Relaxed structures from a DFT study of GaMe3 adsorbed on bare α-quartz SiO2(0001), closed by siloxane bridges

They can include metastable forms and reference structures, such as a clean host or a free molecule. Learned potentials proposed many of the starting structures, and made any amorphous part.

A slab (C3GaH23O77Si35), relaxed in r2SCAN+rVV10 with the first 56 atoms held:
139
Lattice="12.8783 0 0 -6.4392 11.153 0 0 0 29" pbc="T T F"
O 4.898 0.035 5
H 0.004 0.703 5.009
O 0.299 1.628 5
H 8.283 2.296 5.009
O 8.578 3.221 5
H 3.683 3.89 5.009
O 3.978 4.815 5
H -0.916 5.483 5.009
O -0.621 6.408 5
H 7.363 7.076 5.009
O 7.658 8.001 5
H 2.764 8.669 5.009
O 3.058 9.595 5
H -1.836 10.263 5.009
H 6.634 0.006 5.192
H 2.035 1.599 5.192
H 10.314 3.192 5.192
H 5.714 4.786 5.192
H 1.115 6.379 5.192
H -3.485 7.972 5.192
H 4.794 9.565 5.192
O 7.541 0.274 5.441
O 2.942 1.867 5.441
O -1.658 3.46 5.441
O 6.621 5.053 5.441
O 2.022 6.647 5.441
O -2.578 8.24 5.441
O 5.701 9.833 5.441
Si 4.106 0.968 6.098
Si -0.493 2.562 6.098
Si 7.786 4.155 6.098
Si 3.187 5.748 6.098
Si -1.413 7.341 6.098
Si 6.866 8.935 6.098
Si 2.267 10.528 6.098
O 9.677 0.513 6.697
O 5.077 2.107 6.697
O 0.478 3.7 6.697
O 8.757 5.293 6.697
O 4.157 6.887 6.697
O -0.442 8.48 6.697
O -5.042 10.073 6.697
O -0.869 1.538 7.291
O 7.41 3.131 7.291
O 2.81 4.724 7.291
O -1.789 6.317 7.291
O 6.49 7.911 7.291
O 1.891 9.504 7.291
O -2.709 11.097 7.291
Si 10.744 0.739 7.89
Si 6.144 2.333 7.89
Si 1.545 3.926 7.89
Si -3.054 5.519 7.89
Si 5.224 7.113 7.89
Si 0.625 8.706 7.89
Si -3.974 10.299 7.89
O 6.543 0.882 8.46
O 1.945 2.473 8.456
O 10.223 4.067 8.46
O 5.631 5.663 8.458
O 1.021 7.253 8.457
O -3.566 8.848 8.456
O 4.712 10.44 8.452
O 10.155 1.573 9.135
O 5.55 3.171 9.132
O 0.945 4.758 9.13
O -3.645 6.356 9.133
O 4.633 7.948 9.133
O 0.037 9.542 9.134
O -4.573 11.131 9.13
Si 1.858 1.478 9.715
Si 10.143 3.074 9.721
Si 5.544 4.67 9.718
Si 0.935 6.257 9.716
Si -3.652 7.857 9.717
Si 4.625 9.45 9.715
Si 0.024 11.042 9.721
O 7.706 0.247 10.691
O 0.549 1.586 10.668
O 3.106 1.823 10.681
O 8.832 3.177 10.673
O -1.492 3.428 10.692
O 4.238 4.796 10.673
O 6.782 5.015 10.697
O -0.373 6.366 10.67
O 2.184 6.598 10.683
O 7.912 7.971 10.662
O -2.41 8.207 10.691
O 3.311 9.569 10.658
O 5.868 9.801 10.688
O -1.287 11.144 10.672
Si 7.835 0.314 12.307
Si 0.513 1.433 12.294
Si 3.238 1.905 12.295
Si 8.794 3.019 12.298
Si -1.362 3.504 12.308
Si 4.191 4.617 12.293
Si 6.927 5.093 12.308
Si -0.408 6.214 12.296
Si 2.317 6.688 12.296
Si 7.872 7.81 12.286
Si -2.283 8.283 12.307
Si 3.271 9.401 12.282
Si 5.995 9.877 12.303
Si -1.328 10.99 12.298
O 8.869 1.468 12.711
O 4.281 3.061 12.671
O -0.331 4.662 12.709
O 7.956 6.255 12.684
O 3.358 7.844 12.668
O -1.251 9.439 12.71
O -5.851 11.033 12.706
O 1.922 10.047 12.849
O 3.764 0.493 12.856
O 6.382 0.596 12.939
O -0.832 2.089 12.858
O 1.787 2.194 12.927
O 7.446 3.676 12.859
O 10.062 3.781 12.938
O 2.851 5.276 12.86
O -1.754 6.868 12.859
O 0.867 6.971 12.931
O 6.522 8.458 12.852
O -3.739 8.566 12.933
O 4.54 10.155 12.931
O 5.468 5.371 12.959
H 4.689 8.052 15.1
H 5.139 3.069 15.326
H 7.88 5 15.325
H 3.526 3.815 15.387
H 3.233 7.095 15.449
H 7.701 6.758 15.481
Ga 5.368 5.628 15.622
C 4.277 7.255 15.721
C 4.54 3.854 15.789
C 7.317 5.794 15.817
H 4.295 7.61 16.757
H 4.468 3.621 16.857
H 7.536 5.716 16.888

A slab (C3GaH23O77Si35), relaxed in r2SCAN+rVV10 with the first 56 atoms held:
139
Lattice="12.8783 0 0 -6.4392 11.153 0 0 0 29" pbc="T T F"
O 4.898 0.035 5
H 0.004 0.703 5.009
O 0.299 1.628 5
H 8.283 2.296 5.009
O 8.578 3.221 5
H 3.683 3.89 5.009
O 3.978 4.815 5
H -0.916 5.483 5.009
O -0.621 6.408 5
H 7.363 7.076 5.009
O 7.658 8.001 5
H 2.764 8.669 5.009
O 3.058 9.595 5
H -1.836 10.263 5.009
H 6.634 0.006 5.192
H 2.035 1.599 5.192
H 10.314 3.192 5.192
H 5.714 4.786 5.192
H 1.115 6.379 5.192
H -3.485 7.972 5.192
H 4.794 9.565 5.192
O 7.541 0.274 5.441
O 2.942 1.867 5.441
O -1.658 3.46 5.441
O 6.621 5.053 5.441
O 2.022 6.647 5.441
O -2.578 8.24 5.441
O 5.701 9.833 5.441
Si 4.106 0.968 6.098
Si -0.493 2.562 6.098
Si 7.786 4.155 6.098
Si 3.187 5.748 6.098
Si -1.413 7.341 6.098
Si 6.866 8.935 6.098
Si 2.267 10.528 6.098
O 9.677 0.513 6.697
O 5.077 2.107 6.697
O 0.478 3.7 6.697
O 8.757 5.293 6.697
O 4.157 6.887 6.697
O -0.442 8.48 6.697
O -5.042 10.073 6.697
O -0.869 1.538 7.291
O 7.41 3.131 7.291
O 2.81 4.724 7.291
O -1.789 6.317 7.291
O 6.49 7.911 7.291
O 1.891 9.504 7.291
O -2.709 11.097 7.291
Si 10.744 0.739 7.89
Si 6.144 2.333 7.89
Si 1.545 3.926 7.89
Si -3.054 5.519 7.89
Si 5.224 7.113 7.89
Si 0.625 8.706 7.89
Si -3.974 10.299 7.89
O 6.555 0.882 8.453
O 1.943 2.475 8.461
O 10.226 4.069 8.459
O 5.619 5.659 8.456
O 1.027 7.256 8.46
O -3.562 8.85 8.457
O 4.707 10.441 8.46
O 10.146 1.573 9.13
O 5.545 3.164 9.13
O 0.952 4.764 9.133
O -3.656 6.353 9.128
O 4.637 7.949 9.135
O 0.035 9.543 9.133
O -4.563 11.134 9.134
Si 1.865 1.481 9.722
Si 10.141 3.072 9.717
Si 5.536 4.664 9.716
Si 0.944 6.263 9.721
Si -3.657 7.852 9.713
Si 4.625 9.449 9.722
Si 0.029 11.044 9.715
O 5.153 0.009 10.658
O 7.711 0.241 10.689
O 0.555 1.582 10.675
O 3.108 1.838 10.691
O 8.832 3.182 10.67
O -1.49 3.415 10.684
O 4.228 4.771 10.67
O 6.785 5.009 10.681
O -0.368 6.38 10.674
O 2.188 6.612 10.693
O 7.91 7.983 10.659
O -2.409 8.173 10.69
O 3.313 9.553 10.672
O 5.866 9.805 10.694
Si 7.837 0.319 12.305
Si 0.515 1.43 12.301
Si 3.238 1.91 12.307
Si 8.795 3.029 12.295
Si -1.358 3.498 12.297
Si 4.195 4.618 12.296
Si 6.919 5.097 12.294
Si -0.398 6.21 12.296
Si 2.322 6.689 12.308
Si 7.873 7.811 12.282
Si -2.279 8.282 12.301
Si 3.272 9.4 12.297
Si 5.996 9.877 12.309
Si -1.325 10.996 12.282
O 8.869 1.477 12.707
O 4.271 3.066 12.709
O -0.319 4.654 12.679
O 7.96 6.255 12.665
O 3.35 7.848 12.709
O -1.237 9.438 12.667
O -5.849 11.031 12.714
O 3.766 0.489 12.85
O 6.382 0.599 12.93
O -0.833 2.086 12.859
O 1.786 2.188 12.94
O 7.451 3.688 12.859
O 10.069 3.788 12.931
O 2.85 5.275 12.861
O 5.468 5.38 12.928
O -1.745 6.867 12.884
O 0.867 6.97 12.94
O 6.528 8.46 12.855
O -3.731 8.562 12.93
O 1.925 10.057 12.858
O 4.543 10.156 12.94
H 8.736 5.28 15.164
H 0.27 5.466 15.342
H -0.511 8.72 15.273
H 8.284 6.976 15.449
H -2.206 9.238 15.418
H -1.037 4.27 15.466
Ga -2.027 6.66 15.645
C -0.682 5.238 15.823
C 8.955 6.172 15.753
C -1.457 8.534 15.784
H 8.729 5.932 16.797
H -1.3 8.754 16.845
H -0.478 5.128 16.894

A slab (C3GaH23O77Si35), relaxed in r2SCAN+rVV10 with the first 56 atoms held:
139
Lattice="12.8783 0 0 -6.4392 11.153 0 0 0 29" pbc="T T F"
O 4.898 0.035 5
H 0.004 0.703 5.009
O 0.299 1.628 5
H 8.283 2.296 5.009
O 8.578 3.221 5
H 3.683 3.89 5.009
O 3.978 4.815 5
H -0.916 5.483 5.009
O -0.621 6.408 5
H 7.363 7.076 5.009
O 7.658 8.001 5
H 2.764 8.669 5.009
O 3.058 9.595 5
H -1.836 10.263 5.009
H 6.634 0.006 5.192
H 2.035 1.599 5.192
H 10.314 3.192 5.192
H 5.714 4.786 5.192
H 1.115 6.379 5.192
H -3.485 7.972 5.192
H 4.794 9.565 5.192
O 7.541 0.274 5.441
O 2.942 1.867 5.441
O -1.658 3.46 5.441
O 6.621 5.053 5.441
O 2.022 6.647 5.441
O -2.578 8.24 5.441
O 5.701 9.833 5.441
Si 4.106 0.968 6.098
Si -0.493 2.562 6.098
Si 7.786 4.155 6.098
Si 3.187 5.748 6.098
Si -1.413 7.341 6.098
Si 6.866 8.935 6.098
Si 2.267 10.528 6.098
O 9.677 0.513 6.697
O 5.077 2.107 6.697
O 0.478 3.7 6.697
O 8.757 5.293 6.697
O 4.157 6.887 6.697
O -0.442 8.48 6.697
O -5.042 10.073 6.697
O -0.869 1.538 7.291
O 7.41 3.131 7.291
O 2.81 4.724 7.291
O -1.789 6.317 7.291
O 6.49 7.911 7.291
O 1.891 9.504 7.291
O -2.709 11.097 7.291
Si 10.744 0.739 7.89
Si 6.144 2.333 7.89
Si 1.545 3.926 7.89
Si -3.054 5.519 7.89
Si 5.224 7.113 7.89
Si 0.625 8.706 7.89
Si -3.974 10.299 7.89
O 6.546 0.88 8.456
O 1.947 2.475 8.46
O 10.222 4.065 8.455
O 5.628 5.661 8.456
O 1.029 7.253 8.452
O -3.577 8.847 8.458
O 4.706 10.44 8.458
O 10.146 1.571 9.13
O 5.555 3.168 9.134
O 0.954 4.761 9.133
O -3.643 6.354 9.134
O 4.63 7.946 9.132
O 0.037 9.54 9.135
O -4.562 11.138 9.136
Si 1.866 1.484 9.722
Si 10.135 3.071 9.714
Si 5.545 4.669 9.717
Si 0.945 6.263 9.715
Si -3.658 7.854 9.72
Si 4.619 9.446 9.718
Si 0.027 11.041 9.717
O 7.708 0.243 10.688
O 0.563 1.601 10.683
O 3.104 1.845 10.698
O 8.825 3.18 10.666
O -1.495 3.416 10.68
O 4.232 4.775 10.665
O 6.787 5.023 10.689
O -0.371 6.376 10.659
O 2.187 6.616 10.687
O 7.91 7.957 10.671
O -2.414 8.212 10.688
O 3.309 9.552 10.668
O 5.865 9.795 10.686
O -1.287 11.145 10.665
Si 7.834 0.319 12.304
Si 0.512 1.428 12.304
Si 3.246 1.905 12.31
Si 8.787 3.027 12.292
Si -1.366 3.503 12.293
Si 4.189 4.622 12.289
Si 6.913 5.098 12.305
Si -0.412 6.216 12.283
Si 2.312 6.691 12.303
Si 7.869 7.805 12.296
Si -2.286 8.282 12.304
Si 3.269 9.399 12.294
Si 5.993 9.872 12.301
Si -1.325 10.985 12.29
O 8.866 1.476 12.706
O 4.269 3.069 12.703
O -0.33 4.66 12.68
O 7.946 6.253 12.709
O 3.344 7.847 12.707
O -1.248 9.434 12.704
O -5.845 11.026 12.69
O 3.761 0.481 12.842
O 2.84 5.272 12.848
O -1.761 6.862 12.848
O 6.379 0.598 12.931
O -0.831 2.094 12.858
O 7.441 3.682 12.855
O 10.062 3.785 12.927
O 5.459 5.379 12.933
O 0.857 6.971 12.929
O 6.521 8.458 12.856
O -3.738 8.564 12.936
O 1.922 10.056 12.855
O 4.541 10.159 12.931
O 1.791 2.173 12.973
H 0.535 4.431 15.044
H 4.418 2.428 15.309
H -0.472 1.146 15.368
H -5.606 11.095 15.47
H 3.911 0.754 15.613
H 2.16 4.874 15.587
Ga 1.838 2.311 15.682
C 0.477 0.902 15.847
C 1.321 4.201 15.764
C 3.727 1.797 15.871
H 0.921 4.415 16.76
H 0.271 0.772 16.915
H 3.982 1.922 16.929

A slab (C3GaH23O77Si35), relaxed in r2SCAN+rVV10 with the first 56 atoms held:
139
Lattice="12.8783 0 0 -6.4392 11.153 0 0 0 29" pbc="T T F"
O 4.898 0.035 5
H 0.004 0.703 5.009
O 0.299 1.628 5
H 8.283 2.296 5.009
O 8.578 3.221 5
H 3.683 3.89 5.009
O 3.978 4.815 5
H -0.916 5.483 5.009
O -0.621 6.408 5
H 7.363 7.076 5.009
O 7.658 8.001 5
H 2.764 8.669 5.009
O 3.058 9.595 5
H -1.836 10.263 5.009
H 6.634 0.006 5.192
H 2.035 1.599 5.192
H 10.314 3.192 5.192
H 5.714 4.786 5.192
H 1.115 6.379 5.192
H -3.485 7.972 5.192
H 4.794 9.565 5.192
O 7.541 0.274 5.441
O 2.942 1.867 5.441
O -1.658 3.46 5.441
O 6.621 5.053 5.441
O 2.022 6.647 5.441
O -2.578 8.24 5.441
O 5.701 9.833 5.441
Si 4.106 0.968 6.098
Si -0.493 2.562 6.098
Si 7.786 4.155 6.098
Si 3.187 5.748 6.098
Si -1.413 7.341 6.098
Si 6.866 8.935 6.098
Si 2.267 10.528 6.098
O 9.677 0.513 6.697
O 5.077 2.107 6.697
O 0.478 3.7 6.697
O 8.757 5.293 6.697
O 4.157 6.887 6.697
O -0.442 8.48 6.697
O -5.042 10.073 6.697
O -0.869 1.538 7.291
O 7.41 3.131 7.291
O 2.81 4.724 7.291
O -1.789 6.317 7.291
O 6.49 7.911 7.291
O 1.891 9.504 7.291
O -2.709 11.097 7.291
Si 10.744 0.739 7.89
Si 6.144 2.333 7.89
Si 1.545 3.926 7.89
Si -3.054 5.519 7.89
Si 5.224 7.113 7.89
Si 0.625 8.706 7.89
Si -3.974 10.299 7.89
O 6.541 0.88 8.458
O 1.954 2.476 8.456
O 10.231 4.067 8.452
O 5.624 5.663 8.461
O 1.025 7.254 8.457
O -3.575 8.848 8.461
O 4.713 10.442 8.458
O 10.153 1.575 9.133
O 5.556 3.17 9.134
O 0.946 4.758 9.13
O -3.643 6.354 9.135
O 4.629 7.95 9.132
O 0.026 9.538 9.13
O -4.565 11.136 9.133
Si 1.868 1.484 9.717
Si 10.145 3.077 9.715
Si 5.544 4.669 9.722
Si 0.938 6.258 9.715
Si -3.654 7.853 9.722
Si 4.624 9.449 9.718
Si 0.016 11.037 9.717
O 7.703 0.224 10.684
O 0.553 1.598 10.663
O 3.11 1.832 10.692
O 8.831 3.195 10.659
O -1.491 3.427 10.688
O 4.233 4.771 10.674
O 6.787 5.026 10.691
O -0.371 6.366 10.669
O 2.187 6.602 10.681
O 7.913 7.956 10.674
O -2.411 8.208 10.693
O 3.319 9.576 10.673
O 5.863 9.793 10.697
O -1.292 11.146 10.671
Si 7.838 0.313 12.297
Si 0.513 1.436 12.287
Si 3.237 1.909 12.308
Si 8.791 3.026 12.283
Si -1.364 3.503 12.303
Si 4.193 4.617 12.299
Si 6.916 5.093 12.307
Si -0.406 6.212 12.294
Si 2.319 6.684 12.295
Si 7.875 7.798 12.299
Si -2.281 8.284 12.308
Si 3.272 9.396 12.293
Si 6.008 9.871 12.308
Si -1.327 10.993 12.297
O 8.878 1.47 12.669
O 4.269 3.065 12.711
O -0.331 4.659 12.706
O 7.95 6.247 12.712
O 3.362 7.84 12.67
O -1.249 9.441 12.709
O -5.841 11.034 12.683
O 7.442 3.673 12.85
O 3.766 0.494 12.86
O 6.387 0.596 12.933
O -0.836 2.084 12.852
O 1.782 2.191 12.934
O 10.06 3.781 12.932
O 2.845 5.272 12.857
O 5.463 5.375 12.94
O -1.751 6.868 12.859
O 0.868 6.973 12.928
O 6.527 8.455 12.86
O -3.735 8.56 12.94
O 1.933 10.055 12.862
O 4.55 10.149 12.96
H 10.162 1.634 15.117
H 4.303 7.819 15.294
H 6.995 9.818 15.321
H 8.732 0.632 15.449
H 2.671 8.517 15.401
H 0.329 0.418 15.48
Ga 4.466 10.378 15.622
C 9.77 0.821 15.729
C 3.691 8.579 15.783
C 6.411 10.596 15.815
H 9.771 1.166 16.767
H 3.651 8.329 16.848
H 6.634 10.523 16.885
